Relaxed crystal structures

K2TiN2 (Ibam), relaxed in r2SCAN:
{"group": "Ibam", "cell": {"a": 6.192, "b": 10.817, "c": 5.501}, "sites": [["K", "8j", 0.1151, 0.3415, 0], ["Ti", "4a", 0, 0, 0.25], ["N", "8j", 0.1604, 0.0876, 0]]}

KTiON (Pbca), relaxed in r2SCAN:
{"group": "Pbca", "cell": {"a": 5.753, "b": 11.342, "c": 16.102}, "sites": [["K", "8c", 0.7598, 0.0045, 0.0612], ["K", "8c", 0.7882, 0.2639, 0.1799], ["Ti", "8c", 0.2627, 0.013, 0.1911], ["Ti", "8c", 0.267, 0.2678, 0.0634], ["N", "8c", 0.5448, 0.2939, 0.0079], ["O", "8c", 0.1533, 0.414, 0.1015], ["N", "8c", 0.5444, 0.4834, 0.2192], ["O", "8c", 0.3075, 0.1713, 0.1578]]}

Na2TiN2 (Ibam), relaxed in r2SCAN:
{"group": "Ibam", "cell": {"a": 5.623, "b": 9.528, "c": 5.465}, "sites": [["Na", "8j", 0.0956, 0.341, 0], ["Ti", "4a", 0, 0, 0.25], ["N", "8j", 0.1808, 0.0955, 0]]}

Na2TiN2 (C2/c), relaxed in r2SCAN:
{"group": "C2/c", "cell": {"a": 10.677, "b": 5.619, "c": 5.5, "beta": 117.51}, "sites": [["Na", "8f", 0.1595, 0.0771, 0.2554], ["Ti", "4e", 0, 0.5144, 0.25], ["N", "8f", 0.0954, 0.3194, 0.5742]]}

CsTiON (Pbca), relaxed in r2SCAN:
{"group": "Pbca", "cell": {"a": 6.071, "b": 11.987, "c": 17.073}, "sites": [["Cs", "8c", 0.7519, -0.0036, 0.0649], ["Cs", "8c", 0.7658, 0.2512, 0.1845], ["Ti", "8c", 0.2554, 0.0094, 0.1889], ["Ti", "8c", 0.2568, 0.2606, 0.0614], ["N", "8c", 0.5154, 0.2606, 0.0037], ["O", "8c", 0.2273, 0.4011, 0.1094], ["N", "8c", 0.5061, 0.4941, 0.2439], ["O", "8c", 0.2656, 0.1511, 0.1408]]}

KTiON (I212121), relaxed in r2SCAN:
{"group": "I2_12_12_1", "cell": {"a": 5.695, "b": 5.659, "c": 8.263}, "sites": [["K", "4c", 0, 0.25, 0.6399], ["Ti", "4c", 0, 0.25, 0.1221], ["O", "4a", 0.8847, 0, 0.25], ["N", "4b", 0.25, 0.1377, 0]]}

K3Ti2ON3 (Pnma), relaxed in r2SCAN:
{"group": "Pnma", "cell": {"a": 6.235, "b": 10.643, "c": 10.326}, "sites": [["K", "4c", 0.1166, 0.25, 0.3206], ["K", "8d", 0.949, 0.9198, 0.3467], ["Ti", "8d", 0.0392, 0.1233, -0.0125], ["N", "8d", 0.8563, 0.0238, 0.0938], ["N", "4c", 0.2222, 0.25, 0.0565], ["O", "4c", 0.8886, 0.25, 0.887]]}

Cs3Ti2ON3 (Pnma), relaxed in r2SCAN:
{"group": "Pnma", "cell": {"a": 6.82, "b": 10.835, "c": 11.311}, "sites": [["Cs", "4c", 0.1177, 0.25, 0.3246], ["Cs", "8d", 0.9468, 0.9236, 0.3458], ["Ti", "8d", 0.0337, 0.1233, 0.9922], ["N", "8d", 0.876, 0.0191, 0.0896], ["N", "4c", 0.1998, 0.25, 0.0552], ["O", "4c", 0.8899, 0.25, 0.9072]]}

K5Ti3ON5 (Ima2), relaxed in r2SCAN:
{"group": "Ima2", "cell": {"a": 16.246, "b": 10.388, "c": 6.246}, "sites": [["K", "4b", 0.25, 0.3297, 0.12], ["K", "8c", 0.0567, 0.3351, 0.9247], ["K", "8c", 0.8528, 0.3432, 0.0425], ["Ti", "4a", 0, 0, 0.9773], ["Ti", "8c", 0.1657, 0.9854, 0.0273], ["O", "4b", 0.25, 0.8833, 0.8837], ["N", "4b", 0.25, 0.066, 0.1994], ["N", "8c", 0.0955, 0.0788, 0.8418], ["N", "8c", 0.0749, 0.8997, 0.1496]]}

K5Ti3ON5 (C2), relaxed in r2SCAN:
{"group": "C2", "cell": {"a": 11.849, "b": 6.212, "c": 16.358, "beta": 116.92}, "sites": [["K", "4c", 0.6475, 0.0957, 0.1108], ["K", "4c", 0.6774, 0.043, 0.892], ["K", "4c", 0.6477, 0.9202, 0.2995], ["K", "4c", 0.6748, 0.9548, 0.6828], ["K", "4c", 0.6587, 0.1149, 0.4837], ["Ti", "2a", 0, 0.0456, 0], ["Ti", "4c", 0.9864, 0.0164, 0.1627], ["Ti", "4c", -0.013, 1.006, 0.3293], ["Ti", "2b", 0, 1.0398, 0.5], ["O", "4c", 0.9002, 0.8752, 0.0397], ["N", "4c", 0.0843, 0.1794, 0.1142], ["N", "4c", 0.07, 0.8463, 0.2665], ["N", "4c", 0.898, 0.1678, 0.214], ["N", "4c", 0.0805, 0.1821, 0.4339], ["N", "4c", 0.9049, 0.8676, 0.3918]]}

K7Ti4ON7 (Pmc21), relaxed in r2SCANh:
{"group": "Pmc2_1", "cell": {"a": 10.881, "b": 10.684, "c": 6.198}, "sites": [["K", "2a", 0, 0.5965, 0.115], ["K", "4c", 0.2498, 0.5903, 0.8797], ["K", "2b", 0.5, 0.5981, 0.0876], ["K", "4c", 0.1811, 0.9164, 0.0571], ["K", "2b", 0.5, 0.9141, 0.8928], ["Ti", "4c", 0.1259, 0.2474, 0.0082], ["Ti", "4c", 0.3748, 0.2499, 0.9795], ["O", "2a", 0, 0.1545, 0.855], ["N", "2a", 0, 0.3382, 0.1628], ["N", "4c", 0.2395, 0.3347, 0.8308], ["N", "4c", 0.2533, 0.1647, 0.153], ["N", "2b", 0.5, 0.344, 0.131], ["N", "2b", 0.5, 0.1659, 0.822]]}

Rb5Ti3ON5 (Ima2), relaxed in r2SCANh:
{"group": "Ima2", "cell": {"a": 16.332, "b": 10.845, "c": 6.513}, "sites": [["Rb", "4b", 0.25, 0.3319, 0.125], ["Rb", "8c", 0.0592, 0.3365, 0.9183], ["Rb", "8c", 0.8547, 0.342, 0.0443], ["Ti", "4a", 0, 0, 0.9794], ["Ti", "8c", 0.1656, 0.9876, 0.025], ["O", "4b", 0.25, 0.8915, 0.8871], ["N", "4b", 0.25, 0.0657, 0.1869], ["N", "8c", 0.0944, 0.0765, 0.8499], ["N", "8c", 0.0758, 0.9049, 0.1425]]}

RbTi2N3 (Cmc21), relaxed in r2SCANh:
{"group": "Cmc2_1", "cell": {"a": 10.268, "b": 6.236, "c": 5.554}, "sites": [["Rb", "4a", 0, 0.6517, 0.26], ["Ti", "8b", 0.1791, 0.1418, 0.2632], ["N", "8b", 0.2371, 0.1173, 0.597], ["N", "4a", 0, 0.1715, 0.2537]]}

KTi2N3 (Cmc21), relaxed in r2SCAN:
{"group": "Cmc2_1", "cell": {"a": 10.293, "b": 6.173, "c": 5.518}, "sites": [["K", "4a", 0, 0.6591, 0.26], ["Ti", "8b", 0.1776, 0.1477, 0.2697], ["N", "8b", 0.2305, 0.1175, 0.6065], ["N", "4a", 0, 0.193, 0.2531]]}

K9Ti5ON9 (Ima2), relaxed in r2SCANh:
{"group": "Ima2", "cell": {"a": 27.338, "b": 10.517, "c": 6.227}, "sites": [["K", "4b", 0.25, 0.3352, 0.118], ["K", "8c", 0.1429, 0.3401, 0.8995], ["K", "8c", 0.0348, 0.3392, 0.0913], ["K", "8c", 0.9248, 0.3355, 0.9338], ["K", "8c", 0.8097, 0.3369, 0.0359], ["Ti", "4a", 0, 0, 1.0184], ["Ti", "8c", 0.0999, -0.0044, 0.9863], ["Ti", "8c", 0.1995, 0.9907, 0.014], ["O", "4b", 0.25, 0.8928, 0.8658], ["N", "4b", 0.25, 0.0748, 0.1802], ["N", "8c", 0.155, 0.0804, 0.8382], ["N", "8c", 0.1489, 0.9012, 0.1479], ["N", "8c", 0.0541, 0.0859, 0.1607], ["N", "8c", 0.0473, 0.9096, 0.8474]]}

KTiON (Pca21), relaxed in r2SCANh:
{"group": "Pca2_1", "cell": {"a": 11.414, "b": 5.655, "c": 16.102}, "sites": [["K", "4a", 0.0122, 0.5009, 0.0612], ["K", "4a", 0.9903, 0.9909, 0.9405], ["K", "4a", 0.2569, 0.5413, 0.183], ["K", "4a", 0.7393, 0.9587, 0.8148], ["Ti", "4a", 0.0056, 0.0131, 0.1901], ["Ti", "4a", 0.9921, 0.4816, 0.8103], ["Ti", "4a", 0.2597, 0.0272, 0.0651], ["Ti", "4a", 0.7395, 0.4804, 0.9356], ["O", "4a", 0.7, 0.192, 0.9875], ["O", "4a", 0.3991, 0.8938, 0.1066], ["O", "4a", 0.5974, 0.6038, 0.8955], ["O", "4a", 0.5219, 0.1972, 0.7859], ["N", "4a", 0.2974, 0.3063, 0.0121], ["N", "4a", 0.4796, 0.3004, 0.2174], ["N", "4a", 0.1552, 0.0704, 0.1514], ["N", "4a", 0.8409, 0.431, 0.8483]]}

KTiON (Pca21), relaxed in r2SCAN:
{"group": "Pca2_1", "cell": {"a": 11.434, "b": 5.665, "c": 16.135}, "sites": [["K", "4a", 0.0123, 0.501, 0.0612], ["K", "4a", 0.9898, 0.9912, 0.9406], ["K", "4a", 0.257, 0.5418, 0.183], ["K", "4a", 0.7391, 0.958, 0.815], ["Ti", "4a", 0.0056, 0.0129, 0.1901], ["Ti", "4a", 0.9921, 0.4823, 0.8103], ["Ti", "4a", 0.2599, 0.0276, 0.0651], ["Ti", "4a", 0.7391, 0.4797, 0.9356], ["O", "4a", 0.6997, 0.1903, 0.9871], ["O", "4a", 0.3995, 0.8937, 0.1062], ["O", "4a", 0.5969, 0.6045, 0.8958], ["O", "4a", 0.5221, 0.1961, 0.7862], ["N", "4a", 0.2974, 0.308, 0.0125], ["N", "4a", 0.4796, 0.3013, 0.2172], ["N", "4a", 0.1556, 0.0701, 0.1517], ["N", "4a", 0.8405, 0.4313, 0.8479]]}
